Relaxed structures from a DFT study of the gas-phase protolysis WCl5 + N2H4 → W(NH2NH)Cl4 + HCl

They can include metastable forms and fragments. Learned potentials proposed many of the starting structures.

A free molecule (4 Cl, 3 H, 2 N and 1 W atoms, doublet), relaxed in ωB97X-D3(BJ):
10
pbc="F F F"
W 0.401 0.804 0.038
Cl 2.137 0.661 -1.438
Cl -0.842 1.944 -1.531
Cl 0.115 2.403 1.616
Cl 1.709 -0.46 1.54
N -1.113 -0.373 0.523
H -1.073 -0.903 1.389
N -0.432 -1.047 -0.523
H 0.099 -1.871 -0.257
H -1 -1.158 -1.356

The products' complex (5 Cl, 4 H, 2 N and 1 W atoms, doublet), relaxed in ωB97X-D3(BJ):
12
pbc="F F F"
W -0.863 -0.903 -0.417
Cl 0.673 2.399 2.244
Cl -0.377 -3.04 0.189
Cl -2.72 -0.199 -1.496
Cl 0.19 -1.319 -2.481
Cl -1.757 -0.474 1.652
N 1.01 -0.145 0.165
H 1.244 0.07 1.133
H 1.806 -0.414 -0.407
N 0.147 0.835 -0.398
H 0.134 2.038 1.111
H 0.513 1.152 -1.293
